Relaxed structures from a DFT study of these cases:
- a Se vacancy with added H near the interface of amorphous HfO2 on monolayer WSe2
- a Se vacancy near the interface of amorphous HfO2 on monolayer WSe2

They can include metastable forms and reference structures, such as a clean host or a free molecule. Learned potentials proposed many of the starting structures, and made any amorphous part.

A periodic cell (H9Hf50O104Se31W16, charge +1), relaxed in r2SCAN+rVV10:
210
Lattice="13.1978 0 0 0 11.4296 0 0 0 20.1295" pbc="T T T"
Se 5.225 0.609 1.378
Se 8.556 0.568 1.508
Se 3.567 3.422 1.537
Se 6.868 3.449 1.472
Se 10.231 3.444 1.537
Se 5.207 6.328 1.521
Se 8.553 6.343 1.532
Se 6.932 9.22 1.525
Se 1.92 0.554 1.559
Se 11.847 0.585 1.591
Se 0.276 3.449 1.556
Se 1.926 6.329 1.582
Se 11.86 6.307 1.581
Se 0.284 9.163 1.592
Se 3.539 9.231 1.561
Se 10.221 9.18 1.579
W 5.25 2.389 3.1
W 8.532 2.486 3.144
W 6.794 11.162 3.116
W 1.923 2.461 3.206
W 11.836 2.493 3.243
W 0.293 5.346 3.244
W 10.188 5.35 3.207
W 3.586 5.358 3.194
W 6.877 5.36 3.154
W 8.546 8.246 3.214
W 5.235 8.276 3.153
W 10.178 11.076 3.244
W 3.692 11.152 3.159
W 1.945 8.236 3.254
W 11.843 8.207 3.257
W 0.294 11.059 3.27
Se 8.426 0.623 4.842
Se 3.615 3.371 4.778
Se 6.874 3.381 4.768
Se 5.246 6.349 4.799
Se 8.508 6.304 4.843
Se 6.838 9.276 4.821
Se 2.036 0.584 4.884
Se 11.826 0.6 4.927
Se 0.293 3.438 4.9
Se 10.145 3.44 4.865
Se 1.955 6.302 4.893
Se 11.825 6.285 4.912
Se 0.296 9.158 4.939
Se 10.175 9.171 4.917
Se 3.658 9.266 4.858
H 4.733 3.482 6.5
H 5.857 6.648 7.058
H 2.842 5.71 7.22
O 5.342 3.47 7.263
H 8.499 7.056 7.326
H 0.416 0.394 7.515
O 3.571 6.112 7.714
O 0.16 10.906 7.711
O 1.028 2.151 7.764
O 11.053 2.504 7.84
O 6.18 6.3 7.904
O 8.416 7.748 7.999
O 4.081 1.008 8.248
Hf 6.056 1.699 8.157
O 2.851 9.443 8.174
O 8.032 1.358 8.456
O 13.156 5.079 8.497
O 1.076 7.706 8.55
Hf 12.753 3.206 8.621
Hf 5.004 4.83 8.869
O 11.97 8.676 8.91
O 10.717 6.426 9.028
O 6.071 11.241 9.001
Hf 2.452 1.929 9.093
Hf 3.025 7.599 9.095
Hf 0.674 9.695 9.11
O 3.221 3.861 9.212
Hf 10.038 8.293 9.307
O 5.082 8.634 9.279
Hf 4.1 10.526 9.287
Hf 10.003 2.034 9.379
Hf 6.851 7.522 9.487
O 5.915 2.977 9.626
O 8.826 3.753 9.609
Hf 12.763 6.731 9.556
O 9.928 11.2 9.735
O 2.136 0.011 9.793
O 8.135 9.215 9.855
Hf 7.887 11.243 9.921
O 0.866 2.912 10.25
O 6.549 5.469 10.232
O 4.244 6.25 10.177
O 11.773 1.335 10.332
O 11.345 3.654 10.325
Hf 9.959 5.21 10.592
O 1.745 6.249 10.615
O 2.304 9.061 10.609
O 8.819 7.045 10.72
O 13.1 10.586 10.932
O 8.455 1.47 11.098
O 3.219 2.127 11.125
Hf 7.37 3.351 11.051
Hf 2.325 4.344 11.063
O 13.169 8.025 11.188
O 10.524 8.978 11.223
O 11.609 6.083 11.396
O 4.294 10.79 11.358
Hf 11.205 11.091 11.39
O 6.417 7.876 11.575
O 7.095 10.517 11.695
Hf 12.639 2.639 11.836
Hf 1.746 11.017 11.839
Hf 5.286 6.099 11.942
O 8.879 4.38 12.12
Hf 1.764 7.751 12.134
Hf 8.475 8.743 12.085
O 6.314 1.895 12.226
Hf 4.411 1.306 12.443
O 0.865 4.232 12.415
O 3.79 4.737 12.351
O 6.352 4.432 12.549
O 3.855 7.835 12.477
Hf 5.299 9.395 12.614
O 0.794 1.257 12.658
Hf 11.73 7.665 12.663
O 11.293 1.226 12.795
O 9.391 10.675 12.882
Hf 7.666 0.533 13.138
O 1.393 9.512 13.161
O 2.977 0.182 13.38
O 11.775 3.719 13.354
O 9.771 8.06 13.51
O 0.468 7.092 13.592
O 5.628 11.325 13.627
O 7.164 8.949 13.707
O 11.928 9.554 13.652
O 8.564 2.277 13.782
O 3.701 2.514 13.976
Hf 7.874 4.256 13.959
O 5.262 6.328 14.071
O 8.005 6.258 14.095
Hf 0.031 5.061 14.16
O 11.459 6.213 14.163
Hf 10.54 2.41 14.278
Hf 4.305 4.379 14.444
Hf 1.889 1.551 14.479
O 2.707 5.613 14.583
O 4.812 9.026 14.632
O 0.687 3.134 14.85
Hf 10.248 10.054 14.794
O 6.264 3.902 15.092
Hf 6.661 7.563 15.111
Hf 0.353 9.431 15.058
O 7.72 11.36 15.116
O 9.624 4.276 15.156
Hf 9.771 6.513 15.175
O 10.203 0.669 15.331
Hf 3.508 7.313 15.262
O 1.23 11.259 15.445
Hf 5.643 10.75 15.567
O 2.061 8.609 15.78
O 10.165 8.371 15.946
O 11.941 10.337 16.019
O 11.514 2.604 16.119
O 13.164 5.199 16.174
O 5.201 7.119 16.412
O 2.302 2.093 16.483
O 4.237 3.993 16.529
O 7.963 6.83 16.45
O 6.085 1.147 16.643
O 6.708 9.345 16.573
O 12.884 8.031 16.841
O 4.019 11.084 16.802
Hf 8.327 0.785 16.946
O 8.148 2.866 16.876
Hf 0.252 3.224 16.918
Hf 6.212 3.397 17.082
O 10.23 5.853 17.109
O 2.955 6.593 17.072
Hf 11.41 0.584 17.166
O 9.627 10.609 17.196
Hf 10.11 3.736 17.28
Hf 1.961 0.155 17.416
O 0.099 1.195 17.611
Hf 1.69 8.015 17.836
Hf 10.823 8.908 17.81
Hf 12.383 6.132 17.927
O 9.98 1.697 18.018
Hf 3.224 3.124 18.094
O 6.456 5.138 18.06
O 11.914 4.105 18.188
Hf 4.742 6.482 18.231
Hf 8.172 6.429 18.34
O 1.398 9.96 18.323
Hf 5.095 0.504 18.425
O 1.428 3.77 18.39
O 7.315 0.053 18.541
Hf 7.105 9.429 18.534
O 8.884 8.361 18.607
O 5.235 2.586 18.663
O 11.767 10.543 18.712
O 3.124 1.133 18.792
O 9.014 4.573 18.936
O 0.823 6.62 18.888
O 6.468 7.499 18.906
O 3.611 8.087 18.925
H 12.713 10.416 18.921
O 11.299 7.425 18.966
O 3.623 4.984 19.137
H 4.129 8.922 19.12
O 5.265 10.063 19.108
H 2.698 5.299 19.219
H 8.481 3.975 19.477

A periodic cell (H9Hf50O104Se31W16, charge +1), relaxed in r2SCAN+rVV10:
210
Lattice="13.1978 0 0 0 11.4296 0 0 0 20.1295" pbc="T T T"
Se 5.277 0.626 1.404
Se 8.608 0.578 1.523
Se 6.916 3.456 1.498
Se 5.252 6.325 1.548
Se 8.602 6.349 1.545
Se 6.981 9.227 1.537
Se 1.98 0.572 1.6
Se 11.907 0.594 1.61
Se 3.632 3.428 1.565
Se 0.345 3.456 1.586
Se 10.287 3.453 1.553
Se 1.987 6.33 1.612
Se 11.917 6.317 1.594
Se 0.342 9.175 1.612
Se 3.594 9.239 1.579
Se 10.275 9.189 1.592
W 5.298 2.403 3.141
W 6.849 11.167 3.133
W 2.006 2.486 3.245
W 8.583 2.497 3.161
W 3.642 5.341 3.232
W 6.933 5.365 3.176
W 10.243 5.362 3.219
W 5.289 8.281 3.17
W 8.598 8.254 3.225
W 3.756 11.156 3.184
W 11.895 2.502 3.262
W 0.342 5.356 3.264
W 2.002 8.247 3.274
W 11.897 8.215 3.272
W 0.346 11.066 3.296
W 10.232 11.086 3.258
Se 6.927 3.394 4.797
Se 5.301 6.354 4.818
Se 6.894 9.281 4.836
Se 2.097 0.597 4.906
Se 8.481 0.632 4.856
Se 11.875 0.611 4.945
Se 3.7 3.369 4.869
Se 0.352 3.452 4.923
Se 10.198 3.453 4.877
Se 2.003 6.309 4.907
Se 8.565 6.314 4.857
Se 11.873 6.297 4.928
Se 10.227 9.181 4.929
Se 3.718 9.267 4.879
Se 0.349 9.161 4.957
H 3.575 0.842 7.043
H 2.911 5.739 7.041
H 5.841 6.708 7.048
O 5.486 3.484 7.274
H 8.504 7.064 7.305
H 0.372 0.382 7.511
O 3.533 6.06 7.71
O 0.161 10.879 7.684
O 0.946 2.105 7.784
O 10.988 2.533 7.842
O 3.961 0.98 7.929
O 6.136 6.356 7.902
O 8.412 7.748 7.985
Hf 6.085 1.813 8.108
O 2.886 9.364 8.132
O 8.012 1.367 8.428
O 13.118 5.072 8.515
O 1.036 7.702 8.521
Hf 12.69 3.202 8.628
Hf 5.012 4.747 8.736
O 11.944 8.695 8.904
O 10.69 6.435 9.029
Hf 2.353 1.927 9.129
Hf 2.966 7.515 9.081
Hf 0.662 9.686 9.101
O 5.925 11.339 9.062
O 3.234 3.759 9.199
Hf 10.021 8.307 9.293
Hf 4.084 10.387 9.341
Hf 9.964 2.04 9.392
O 5.044 8.555 9.375
Hf 6.876 7.484 9.491
O 8.788 3.765 9.614
Hf 12.731 6.736 9.559
O 5.839 2.905 9.712
O 2.159 11.388 9.714
O 8.106 9.24 9.831
O 9.882 11.25 9.757
Hf 7.812 11.258 9.908
O 0.882 2.949 10.24
O 6.489 5.484 10.182
O 4.06 6.058 10.214
O 11.794 1.365 10.281
O 11.32 3.668 10.338
Hf 9.935 5.215 10.6
O 1.63 6.298 10.589
O 2.314 9.053 10.558
O 8.785 7.056 10.698
O 13.124 10.634 10.904
Hf 2.357 4.461 10.99
O 8.386 1.477 11.08
O 3.183 1.914 11.105
Hf 7.327 3.356 11.052
O 13.133 8.076 11.18
O 10.497 9.001 11.207
O 11.585 6.106 11.39
O 4.237 10.722 11.406
Hf 11.215 11.117 11.361
O 6.402 7.845 11.589
O 7.066 10.519 11.692
Hf 12.661 2.679 11.833
Hf 1.786 11.091 11.81
Hf 5.229 6.078 11.905
O 8.875 4.372 12.125
Hf 1.728 7.821 12.128
Hf 8.459 8.761 12.078
O 6.308 1.93 12.312
O 0.89 4.285 12.375
O 3.769 4.665 12.372
Hf 4.419 1.284 12.482
O 6.354 4.471 12.525
O 3.82 7.808 12.459
Hf 5.283 9.358 12.625
O 0.799 1.287 12.655
O 11.284 1.262 12.742
Hf 11.709 7.686 12.662
O 9.375 10.681 12.879
Hf 7.658 0.533 13.148
O 1.388 9.574 13.123
O 2.973 0.181 13.416
O 11.816 3.734 13.363
O 9.752 8.046 13.486
O 0.461 7.165 13.609
O 11.908 9.574 13.639
O 5.622 11.299 13.631
O 7.159 8.94 13.712
O 8.576 2.268 13.784
O 3.7 2.499 13.994
Hf 7.857 4.238 13.954
O 7.993 6.236 14.101
O 5.221 6.311 14.058
Hf 0.081 5.091 14.159
O 11.474 6.222 14.158
Hf 10.552 2.427 14.261
Hf 1.886 1.552 14.492
Hf 4.269 4.377 14.451
O 2.649 5.608 14.578
O 4.794 9.004 14.632
O 0.714 3.163 14.848
Hf 10.226 10.064 14.798
Hf 0.344 9.433 15.034
O 6.235 3.887 15.075
O 9.623 4.27 15.14
Hf 6.647 7.537 15.1
O 7.725 11.352 15.118
Hf 9.772 6.501 15.161
O 10.242 0.675 15.291
Hf 3.483 7.3 15.262
O 1.213 11.259 15.45
Hf 5.633 10.735 15.575
O 2.046 8.61 15.771
O 10.164 8.361 15.928
O 11.941 10.319 16.019
O 11.52 2.612 16.108
O 13.165 5.21 16.176
O 7.958 6.831 16.444
O 5.188 7.096 16.402
O 2.299 2.09 16.491
O 4.221 4.001 16.538
O 6.078 1.133 16.642
O 6.689 9.333 16.577
O 4.012 11.075 16.807
Hf 8.319 0.782 16.948
O 8.138 2.868 16.863
Hf 0.25 3.235 16.913
O 12.872 8.028 16.853
Hf 11.414 0.586 17.14
Hf 6.202 3.398 17.073
O 10.225 5.846 17.096
O 2.94 6.592 17.073
O 9.63 10.607 17.136
Hf 10.105 3.734 17.269
Hf 1.952 0.151 17.42
O 0.095 1.199 17.607
Hf 1.676 8.017 17.838
Hf 10.831 8.903 17.789
Hf 12.379 6.13 17.935
O 9.975 1.689 17.994
O 6.455 5.135 18.048
Hf 3.218 3.123 18.104
O 11.908 4.102 18.182
Hf 4.737 6.477 18.229
Hf 8.174 6.431 18.331
O 1.393 9.959 18.33
Hf 5.088 0.502 18.429
O 1.423 3.776 18.39
O 7.322 0.045 18.538
Hf 7.094 9.421 18.539
O 8.88 8.368 18.589
O 5.234 2.584 18.656
O 11.738 10.553 18.703
O 3.121 1.13 18.796
O 9.014 4.572 18.928
O 0.815 6.626 18.899
O 6.464 7.491 18.905
O 3.608 8.085 18.918
H 12.677 10.433 18.943
O 11.28 7.42 18.958
O 3.622 4.983 19.146
H 4.119 8.919 19.127
O 5.262 10.068 19.12
H 2.7 5.3 19.241
H 8.486 3.979 19.481

A periodic cell (H9Hf50O104Se31W16, net moment 1 μB), relaxed in r2SCAN+rVV10:
210
Lattice="13.1978 0 0 0 11.4296 0 0 0 20.1295" pbc="T T T"
Se 5.264 0.602 1.374
Se 8.618 0.591 1.471
Se 3.568 3.432 1.535
Se 6.875 3.437 1.486
Se 10.241 3.453 1.535
Se 5.219 6.331 1.523
Se 8.566 6.334 1.521
Se 6.956 9.191 1.491
Se 1.926 0.575 1.553
Se 11.875 0.597 1.588
Se 0.281 3.468 1.552
Se 1.944 6.341 1.587
Se 11.877 6.314 1.581
Se 0.308 9.175 1.593
Se 10.246 9.183 1.568
Se 3.56 9.256 1.579
W 5.189 2.37 3.112
W 8.556 2.479 3.141
W 6.892 5.359 3.148
W 5.26 8.284 3.148
W 6.888 11.137 3.064
W 1.917 2.481 3.206
W 11.848 2.507 3.239
W 0.306 5.357 3.247
W 3.598 5.359 3.195
W 10.203 5.356 3.204
W 8.566 8.242 3.194
W 10.201 11.084 3.228
W 3.687 11.231 3.163
W 1.963 8.249 3.253
W 11.863 8.215 3.252
W 0.317 11.074 3.268
Se 8.454 0.615 4.833
Se 3.599 3.38 4.799
Se 6.865 3.362 4.751
Se 8.521 6.309 4.836
Se 5.266 6.357 4.793
Se 3.681 9.305 4.843
Se 6.872 9.284 4.802
Se 2.04 0.616 4.901
Se 11.84 0.608 4.918
Se 10.154 3.448 4.861
Se 0.293 3.453 4.903
Se 1.972 6.315 4.893
Se 11.836 6.298 4.909
Se 0.316 9.169 4.934
Se 10.189 9.177 4.9
H 4.75 3.499 6.481
H 5.9 6.623 7.043
H 2.931 5.805 7.09
O 5.333 3.48 7.266
H 8.493 7.1 7.298
H 0.418 0.396 7.495
O 3.586 6.132 7.725
O 0.157 10.919 7.728
O 1.035 2.157 7.77
O 11.055 2.51 7.844
O 6.204 6.294 7.906
O 8.416 7.765 7.998
Hf 6.067 1.703 8.129
O 2.845 9.452 8.19
O 4.089 1.015 8.256
O 8.039 1.365 8.459
O 13.155 5.083 8.516
Hf 12.758 3.207 8.617
O 1.077 7.711 8.557
Hf 5.01 4.832 8.864
O 11.971 8.683 8.915
O 10.716 6.433 9.029
O 6.08 11.245 8.986
Hf 2.46 1.935 9.092
Hf 3.026 7.602 9.095
Hf 0.68 9.702 9.111
O 3.227 3.868 9.222
Hf 10.038 8.301 9.302
O 5.089 8.646 9.278
Hf 4.109 10.534 9.286
Hf 10.003 2.037 9.376
Hf 6.852 7.525 9.483
O 5.926 2.974 9.611
O 8.827 3.756 9.609
Hf 12.761 6.739 9.558
O 9.927 11.201 9.734
O 2.143 0.019 9.8
O 8.135 9.22 9.862
Hf 7.885 11.249 9.92
O 6.551 5.464 10.238
O 4.26 6.266 10.171
O 11.777 1.335 10.327
O 0.868 2.913 10.252
O 11.342 3.654 10.33
Hf 9.958 5.213 10.589
O 1.76 6.255 10.619
O 2.3 9.069 10.621
O 8.817 7.048 10.716
O 13.098 10.587 10.935
Hf 7.366 3.353 11.046
O 8.455 1.473 11.098
O 3.224 2.136 11.129
Hf 2.326 4.346 11.063
O 13.17 8.023 11.194
O 10.524 8.981 11.223
O 11.605 6.085 11.397
O 4.306 10.793 11.357
Hf 11.203 11.094 11.387
O 6.419 7.879 11.577
O 7.094 10.521 11.698
Hf 12.639 2.64 11.832
Hf 1.743 11.013 11.841
Hf 5.29 6.103 11.942
O 8.875 4.387 12.118
Hf 1.768 7.753 12.139
Hf 8.476 8.747 12.083
O 6.313 1.895 12.224
O 3.791 4.746 12.348
Hf 4.412 1.304 12.443
O 0.862 4.236 12.413
O 3.858 7.84 12.481
O 6.347 4.43 12.551
Hf 5.304 9.399 12.621
O 0.793 1.257 12.656
Hf 11.73 7.667 12.665
O 11.291 1.231 12.788
O 9.391 10.676 12.883
Hf 7.665 0.534 13.142
O 1.39 9.51 13.166
O 11.773 3.721 13.349
O 2.977 0.181 13.377
O 9.77 8.06 13.508
O 0.467 7.09 13.593
O 5.629 11.327 13.638
O 7.168 8.95 13.709
O 11.928 9.551 13.659
O 8.563 2.28 13.777
O 3.701 2.516 13.974
Hf 7.873 4.259 13.957
O 5.267 6.332 14.072
O 8.003 6.26 14.098
Hf 0.028 5.062 14.156
O 11.457 6.212 14.161
Hf 10.539 2.414 14.275
Hf 4.31 4.38 14.442
Hf 1.889 1.55 14.478
O 2.712 5.614 14.58
O 4.819 9.027 14.639
O 0.684 3.132 14.842
Hf 10.247 10.056 14.799
O 6.266 3.901 15.091
Hf 6.666 7.57 15.124
Hf 0.352 9.425 15.067
O 7.724 11.366 15.119
O 9.622 4.276 15.151
Hf 9.771 6.512 15.178
O 10.216 0.67 15.317
Hf 3.515 7.312 15.263
O 1.229 11.26 15.443
Hf 5.645 10.751 15.584
O 2.072 8.613 15.775
O 10.169 8.369 15.946
O 11.942 10.336 16.023
O 11.512 2.608 16.114
O 13.166 5.197 16.167
O 5.205 7.117 16.416
O 2.299 2.097 16.478
O 4.238 3.99 16.522
O 7.969 6.825 16.456
O 6.715 9.349 16.583
O 6.086 1.145 16.656
O 12.897 8.029 16.823
O 4.018 11.09 16.806
O 8.148 2.866 16.869
Hf 0.253 3.222 16.913
Hf 8.323 0.786 16.956
Hf 6.213 3.402 17.085
O 10.241 5.847 17.1
O 2.958 6.593 17.068
Hf 11.412 0.587 17.159
O 9.628 10.612 17.176
Hf 10.109 3.737 17.281
Hf 1.968 0.157 17.413
O 0.099 1.198 17.605
Hf 1.695 8.017 17.834
Hf 10.816 8.911 17.813
Hf 12.388 6.129 17.921
O 9.979 1.696 18.011
Hf 3.224 3.13 18.096
O 6.454 5.142 18.056
O 11.916 4.103 18.181
Hf 4.741 6.487 18.241
O 1.396 9.962 18.308
O 1.427 3.779 18.378
Hf 8.168 6.431 18.353
O 7.32 0.056 18.55
Hf 5.095 0.512 18.45
O 8.887 8.364 18.598
Hf 7.102 9.434 18.564
O 5.232 2.598 18.659
O 11.753 10.551 18.709
O 3.122 1.141 18.788
O 9.013 4.574 18.927
O 0.825 6.621 18.879
O 6.469 7.499 18.899
O 3.607 8.092 18.915
O 11.303 7.424 18.951
H 12.691 10.432 18.951
O 3.623 4.987 19.129
H 4.117 8.925 19.134
O 5.257 10.061 19.091
H 2.702 5.303 19.238
H 8.512 3.992 19.517

A periodic cell (H9Hf50O104Se31W16, net moment 1 μB), relaxed in r2SCAN+rVV10:
210
Lattice="13.1978 0 0 0 11.4296 0 0 0 20.1295" pbc="T T T"
Se 5.31 0.614 1.401
Se 8.667 0.599 1.486
Se 6.917 3.441 1.512
Se 10.295 3.46 1.55
Se 8.611 6.338 1.534
Se 7.001 9.196 1.504
Se 1.981 0.59 1.596
Se 11.932 0.604 1.608
Se 3.631 3.435 1.566
Se 0.347 3.473 1.583
Se 2.002 6.339 1.619
Se 5.261 6.326 1.552
Se 11.931 6.323 1.595
Se 0.362 9.184 1.615
Se 10.297 9.189 1.583
Se 3.612 9.262 1.599
W 6.939 11.143 3.081
W 5.236 2.378 3.155
W 1.995 2.504 3.247
W 8.605 2.489 3.157
W 3.651 5.34 3.235
W 6.944 5.362 3.171
W 10.254 5.366 3.216
W 8.615 8.248 3.206
W 5.309 8.287 3.167
W 10.251 11.091 3.243
W 3.744 11.232 3.19
W 11.903 2.514 3.259
W 0.352 5.365 3.269
W 11.913 8.222 3.269
W 2.017 8.257 3.275
W 0.364 11.078 3.297
Se 8.506 0.623 4.847
Se 6.917 3.373 4.78
Se 5.318 6.36 4.813
Se 6.925 9.289 4.817
Se 2.096 0.627 4.927
Se 11.884 0.617 4.937
Se 3.681 3.373 4.889
Se 0.347 3.465 4.929
Se 10.204 3.459 4.873
Se 2.018 6.32 4.91
Se 8.574 6.316 4.851
Se 11.88 6.307 4.927
Se 10.236 9.184 4.914
Se 3.736 9.303 4.867
Se 0.365 9.17 4.955
H 3.58 0.85 7.034
H 2.99 5.825 6.957
H 5.884 6.677 7.027
O 5.48 3.493 7.279
H 8.495 7.1 7.279
H 0.365 0.383 7.493
O 3.532 6.067 7.726
O 0.15 10.888 7.701
O 0.947 2.106 7.79
O 10.984 2.538 7.845
O 3.961 0.982 7.926
O 6.149 6.349 7.903
O 8.409 7.759 7.986
Hf 6.088 1.815 8.082
O 2.871 9.367 8.148
O 8.013 1.369 8.432
O 13.113 5.07 8.536
O 1.03 7.701 8.528
Hf 12.689 3.197 8.626
Hf 5.011 4.749 8.734
O 11.941 8.698 8.911
O 10.687 6.438 9.034
Hf 2.357 1.926 9.126
Hf 2.959 7.514 9.085
Hf 0.664 9.688 9.1
O 5.924 11.343 9.057
O 3.235 3.759 9.208
Hf 10.018 8.309 9.29
Hf 4.085 10.391 9.341
Hf 9.96 2.04 9.388
O 5.042 8.558 9.374
Hf 6.874 7.484 9.486
O 8.783 3.764 9.616
Hf 12.726 6.739 9.566
O 5.844 2.898 9.702
O 2.161 11.39 9.721
O 8.102 9.243 9.838
O 9.878 11.251 9.757
Hf 7.805 11.262 9.908
O 0.883 2.947 10.242
O 6.483 5.484 10.187
O 4.055 6.062 10.219
O 11.798 1.362 10.269
O 11.312 3.663 10.344
Hf 9.93 5.213 10.601
O 1.626 6.299 10.596
O 2.304 9.056 10.573
O 8.778 7.055 10.696
O 13.12 10.63 10.907
Hf 7.319 3.351 11.049
Hf 2.354 4.461 10.99
O 8.38 1.475 11.082
O 3.186 1.915 11.107
O 13.127 8.07 11.191
O 10.492 9.001 11.208
O 11.578 6.102 11.396
O 4.24 10.719 11.407
Hf 11.212 11.118 11.354
O 6.398 7.845 11.591
O 7.058 10.52 11.696
Hf 12.659 2.676 11.828
Hf 1.781 11.079 11.813
Hf 5.226 6.078 11.907
O 8.867 4.373 12.125
Hf 1.724 7.817 12.136
Hf 8.454 8.761 12.077
O 6.303 1.925 12.315
O 0.885 4.282 12.374
O 3.765 4.665 12.372
Hf 4.414 1.277 12.484
O 6.347 4.465 12.525
O 3.817 7.808 12.468
Hf 5.283 9.357 12.634
O 0.794 1.281 12.654
O 11.275 1.265 12.727
Hf 11.702 7.683 12.668
O 9.369 10.678 12.881
O 1.381 9.568 13.129
Hf 7.653 0.528 13.155
O 2.967 0.173 13.416
O 11.811 3.731 13.358
O 9.745 8.04 13.485
O 0.455 7.16 13.616
O 5.618 11.295 13.644
O 7.159 8.936 13.716
O 11.903 9.565 13.65
O 8.572 2.264 13.782
O 3.692 2.494 13.993
Hf 7.849 4.235 13.954
O 7.984 6.232 14.107
O 5.22 6.307 14.062
Hf 0.074 5.085 14.157
O 11.468 6.216 14.159
Hf 10.548 2.425 14.257
Hf 1.878 1.544 14.494
Hf 4.265 4.371 14.452
O 2.646 5.604 14.576
O 4.797 8.999 14.64
O 0.707 3.155 14.842
Hf 10.218 10.058 14.802
Hf 0.335 9.417 15.049
O 6.229 3.876 15.073
O 9.616 4.265 15.135
Hf 6.647 7.539 15.115
O 7.724 11.356 15.125
Hf 9.765 6.494 15.164
O 10.265 0.666 15.269
Hf 3.486 7.294 15.264
O 1.203 11.253 15.45
Hf 5.629 10.731 15.595
O 2.054 8.608 15.768
O 10.161 8.352 15.929
O 11.934 10.302 16.033
O 11.511 2.612 16.103
O 13.162 5.202 16.17
O 5.187 7.09 16.408
O 2.291 2.087 16.488
O 4.215 3.993 16.534
O 7.958 6.822 16.451
O 6.69 9.333 16.591
O 6.073 1.124 16.659
O 12.884 8.017 16.834
O 4.003 11.074 16.813
O 8.13 2.862 16.858
Hf 0.245 3.227 16.911
Hf 8.306 0.777 16.965
Hf 11.41 0.584 17.13
Hf 6.196 3.396 17.078
O 10.227 5.835 17.089
O 2.939 6.584 17.07
O 9.622 10.607 17.113
Hf 10.098 3.73 17.27
Hf 1.951 0.146 17.421
O 0.087 1.196 17.602
Hf 1.677 8.011 17.837
Hf 10.819 8.904 17.79
Hf 12.378 6.122 17.929
O 9.968 1.682 17.986
O 6.449 5.133 18.044
Hf 3.211 3.123 18.108
O 11.903 4.095 18.176
Hf 4.732 6.475 18.239
Hf 8.168 6.428 18.345
O 1.389 9.953 18.317
O 1.415 3.778 18.381
Hf 5.081 0.504 18.458
O 7.32 0.043 18.554
O 8.878 8.367 18.579
Hf 7.086 9.419 18.574
O 5.225 2.589 18.654
O 11.707 10.561 18.705
O 3.112 1.132 18.794
O 9.008 4.567 18.922
O 0.812 6.62 18.891
O 11.28 7.417 18.942
O 6.461 7.484 18.9
O 3.599 8.081 18.913
H 12.63 10.455 18.995
O 3.617 4.979 19.141
H 4.101 8.912 19.145
O 5.247 10.059 19.106
H 2.7 5.299 19.265
H 8.511 3.99 19.521
